Relaxed surfaces of HoScNi (Pnma)

Miller indices refer to the conventional cell with roughly a = 6.7 Å, b = 4.5 Å, c = 8.2 Å. A slab's termination, or an adsorbate's site, needn't be the most stable one. Unless it was free, the lattice is the bulk crystal's, which may come from another functional.

A (001) slab (8 Ho, 8 Ni and 8 Sc atoms), relaxed in r2SCAN:
24
Lattice="4.6057 0 0 0 6.6397 0 0 0 30.1928" pbc="T T F"
Ho 1.151 2.992 7.695
Sc 3.454 5.797 8.335
Ni 3.454 1.539 8.655
Ni 1.151 4.876 9.588
Sc 1.151 0.759 9.849
Ho 3.454 3.262 10.413
Ho 3.454 6.596 11.759
Ni 1.151 1.779 12.371
Sc 1.151 4.356 12.396
Sc 3.454 2.552 13.733
Ni 3.454 5.059 13.851
Ho 1.151 0.272 14.478
Ho 1.151 3.592 15.714
Ni 3.454 1.739 16.342
Sc 3.454 5.872 16.459
Sc 1.151 1.036 17.797
Ni 1.151 5.099 17.821
Ho 3.454 3.277 18.434
Ho 3.454 6.582 19.78
Sc 1.151 4.079 20.343
Ni 1.151 1.556 20.604
Ni 3.454 4.859 21.538
Sc 3.454 2.477 21.858
Ho 1.151 6.312 22.498

A (010) slab (12 Ho, 12 Ni and 12 Sc atoms), relaxed in r2SCAN:
36
Lattice="6.6397 0 0 0 8.0542 0 0 0 26.8543" pbc="T T F"
Sc 2.531 0.806 7.541
Sc 5.851 3.222 7.541
Ho 3.081 5.404 7.748
Ho 6.401 6.678 7.748
Ni 4.95 0.896 8.14
Ni 1.631 3.131 8.14
Ni 5.059 4.901 9.571
Ni 1.739 7.18 9.571
Ho 0.266 1.351 9.932
Ho 3.586 2.676 9.932
Sc 0.876 4.663 9.996
Sc 4.195 7.418 9.996
Sc 2.449 0.686 12.294
Sc 5.769 3.341 12.294
Ho 3.165 5.396 12.29
Ho 6.485 6.686 12.29
Ni 4.959 0.763 12.397
Ni 1.639 3.264 12.397
Ni 5 4.79 14.458
Ni 1.68 7.291 14.458
Ho 0.155 1.369 14.565
Ho 3.475 2.658 14.565
Sc 0.871 4.714 14.56
Sc 4.191 7.368 14.56
Sc 2.444 0.636 16.858
Sc 5.764 3.391 16.858
Ho 3.054 5.378 16.923
Ho 6.374 6.704 16.923
Ni 4.901 0.874 17.283
Ni 1.581 3.153 17.283
Ni 5.009 4.923 18.714
Ni 1.689 7.158 18.714
Ho 0.239 1.377 19.106
Ho 3.559 2.65 19.106
Sc 0.788 4.833 19.314
Sc 4.108 7.249 19.314

A (210) slab (16 Ho, 16 Ni and 16 Sc atoms), relaxed in r2SCAN:
48
Lattice="8.0542 0 0 0 11.355 0 0 0 24.8098" pbc="T T F"
Ho 2.44 3.044 7.919
Ho 1.587 8.721 7.919
Ni 1.092 0.289 7.965
Ni 2.935 5.966 7.965
Sc 0.3 5.65 8.159
Sc 3.727 11.328 8.159
Sc 7.196 2.264 8.305
Sc 4.885 7.941 8.305
Ho 5.226 4.824 9.134
Ho 6.855 10.502 9.134
Ni 4.655 2.132 9.194
Ni 7.426 7.809 9.194
Ni 0.644 3.881 9.912
Ni 3.383 9.558 9.912
Ho 1.479 0.828 10.423
Ho 2.548 6.506 10.423
Sc 4.727 0.481 11.135
Sc 3.219 3.332 11.123
Sc 7.354 6.158 11.135
Sc 0.808 9.009 11.123
Ho 6.809 2.855 11.453
Ho 5.272 8.532 11.453
Ni 4.734 5.638 11.722
Ni 7.347 11.316 11.722
Ni 3.32 1.834 13.088
Ni 0.707 7.512 13.088
Ho 1.245 4.618 13.357
Ho 2.782 10.295 13.357
Sc 0.7 1.314 13.675
Sc 4.835 4.141 13.687
Sc 3.327 6.992 13.675
Sc 7.246 9.818 13.687
Ho 5.506 0.967 14.386
Ho 6.575 6.644 14.386
Ni 7.41 3.592 14.898
Ni 4.671 9.269 14.898
Ni 3.399 5.341 15.615
Ni 0.628 11.018 15.615
Ho 2.828 2.648 15.675
Ho 1.199 8.326 15.675
Sc 0.858 5.209 16.504
Sc 3.169 10.886 16.504
Sc 7.754 1.822 16.651
Sc 4.327 7.5 16.651
Ni 5.119 1.506 16.845
Ni 6.962 7.184 16.845
Ho 5.614 4.429 16.891
Ho 6.468 10.107 16.891

A (112) slab (16 Ho, 16 Ni and 16 Sc atoms), relaxed in r2SCAN:
48
Lattice="8.0807 0 0 -2.8306 11.0524 0 0 0 25.349" pbc="T T F"
Sc -0.397 5.247 7.899
Ho 2.98 2.314 8.171
Ni 5.871 3.228 8.342
Ho 1.886 7.49 8.341
Ni 0.856 0.249 8.431
Sc 5.442 8.663 8.361
Ho 6.054 0.115 8.529
Ho 4.561 5.392 8.992
Sc 0.136 10.072 9.009
Ni 1.715 4.556 9.166
Sc -0.054 2.455 9.338
Ni -0.803 7.399 9.412
Ni 3.262 8.719 10.118
Sc 5.131 2.676 10.622
Ni 3.243 0.792 10.766
Ho -2.299 10.769 11.026
Ho -0.715 5.047 11.106
Sc 2.467 6.089 11.196
Sc 5.255 7.603 11.306
Ho 2.047 2.939 11.631
Ho 0.332 8.448 11.632
Sc 2.519 10.791 11.764
Ni 7.285 1.932 11.874
Ni 4.575 5.029 12.075
Ni 0.676 6.024 13.274
Ni -2.035 9.12 13.475
Sc 2.732 0.261 13.585
Ho 4.918 2.604 13.717
Ho 3.203 8.113 13.718
Sc -0.005 3.45 14.043
Sc 2.783 4.964 14.153
Ho 5.965 6.005 14.243
Ho 7.549 0.284 14.323
Ni 2.008 10.26 14.583
Sc 0.119 8.376 14.727
Ni 1.988 2.334 15.231
Ni 6.053 3.653 15.937
Sc 5.304 8.597 16.011
Ni 3.535 6.496 16.183
Sc 5.114 0.98 16.34
Ho 0.69 5.661 16.357
Ho -0.804 10.938 16.82
Ni 4.395 10.803 16.918
Sc -0.191 2.389 16.988
Ho 3.364 3.562 17.008
Ni -0.621 7.824 17.007
Ho 2.271 8.739 17.178
Sc 5.647 5.806 17.45

A (102) slab (12 Ho, 12 Ni and 12 Sc atoms), relaxed in r2SCAN with the first 14 atoms held:
36
Lattice="4.6057 0 0 0 15.531 0 0 0 25.3043" pbc="T T F"
Ho 1.151 14.938 10.748
Sc 1.151 3.946 11.113
Sc 3.454 1.731 11.303
Ho 3.454 6.27 11.669
Sc 3.454 13.015 11.904
Ho 3.454 9.76 12.317
Ni 3.454 3.856 12.679
Ni 1.151 11.668 12.707
Ni 1.151 7.498 13.181
Ni 3.454 15.217 13.153
Ho 1.151 1.594 13.543
Sc 1.151 13.87 13.956
Ho 1.151 5.084 14.191
Sc 1.151 9.623 14.557
Sc 1.151 13.565 7.842
Sc 3.454 11.226 8.028
Ho 3.454 0.571 8.332
Sc 3.454 7.278 8.496
Ho 3.454 4.032 8.89
Ni 3.454 13.553 9.147
Ni 1.151 5.856 9.311
Ni 1.151 1.855 9.659
Ni 3.454 9.361 9.833
Ho 1.151 11.321 10.169
Sc 1.151 8.086 10.488
Sc 3.454 7.369 14.725
Ho 3.454 11.958 15.197
Sc 3.454 3.19 15.321
Ho 3.454 15.403 15.934
Ni 1.151 1.997 16
Ni 3.454 9.478 16.237
Ni 1.151 13.201 16.296
Ni 3.454 5.449 16.502
Ho 1.151 7.354 16.951
Sc 1.151 4.1 17.338
Ho 1.151 10.831 17.509

A (012) slab (16 Ho, 16 Ni and 16 Sc atoms), relaxed in r2SCAN:
48
Lattice="6.6397 0 0 0 12.236 0 0 0 26.5213" pbc="T T F"
Ho 6.195 12.209 7.749
Sc 1.599 9.188 7.78
Sc 5.733 6.984 8.257
Ho 0.132 3.535 8.407
Ni 1.462 6.531 8.508
Ni 5.908 9.67 8.452
Sc 2.489 1.123 8.926
Ho 3.372 4.315 9.094
Ni 4.908 1.517 9.441
Ni 1.437 10.884 9.529
Sc 4.08 10.79 9.77
Ho 3.183 7.746 10.082
Ni 4.913 5.78 10.697
Ni 1.567 2.98 10.817
Sc 0.742 5.718 10.784
Ho 6.545 8.751 10.824
Ho 0.078 0.106 11.137
Sc 5.663 3.184 11.294
Ho 3.461 0.88 12.053
Ni 4.836 10.115 12.33
Sc 2.37 10.098 12.365
Ho 3.061 4.462 12.623
Ni 1.67 7.396 12.799
Sc 4.24 7.491 12.91
Sc 0.921 2.195 13.612
Ni 4.99 2.29 13.723
Ho 6.381 5.224 13.899
Ni 1.516 11.807 14.192
Sc 5.69 11.824 14.156
Ho 0.141 8.806 14.468
Sc 2.343 6.502 15.227
Ho 3.398 9.58 15.385
Ho 3.225 0.935 15.697
Sc 4.062 3.968 15.737
Ni 4.886 6.706 15.704
Ni 1.593 3.906 15.825
Ho 6.502 1.94 16.44
Sc 0.76 11.132 16.751
Ni 4.757 11.038 16.992
Ni 1.588 8.169 17.081
Ho 0.052 5.371 17.428
Sc 5.809 8.563 17.595
Ni 4.782 3.155 18.013
Ni 2.588 0.016 18.069
Ho 3.452 6.151 18.114
Sc 2.413 2.702 18.264
Sc 4.918 0.498 18.741
Ho 2.875 9.713 18.772
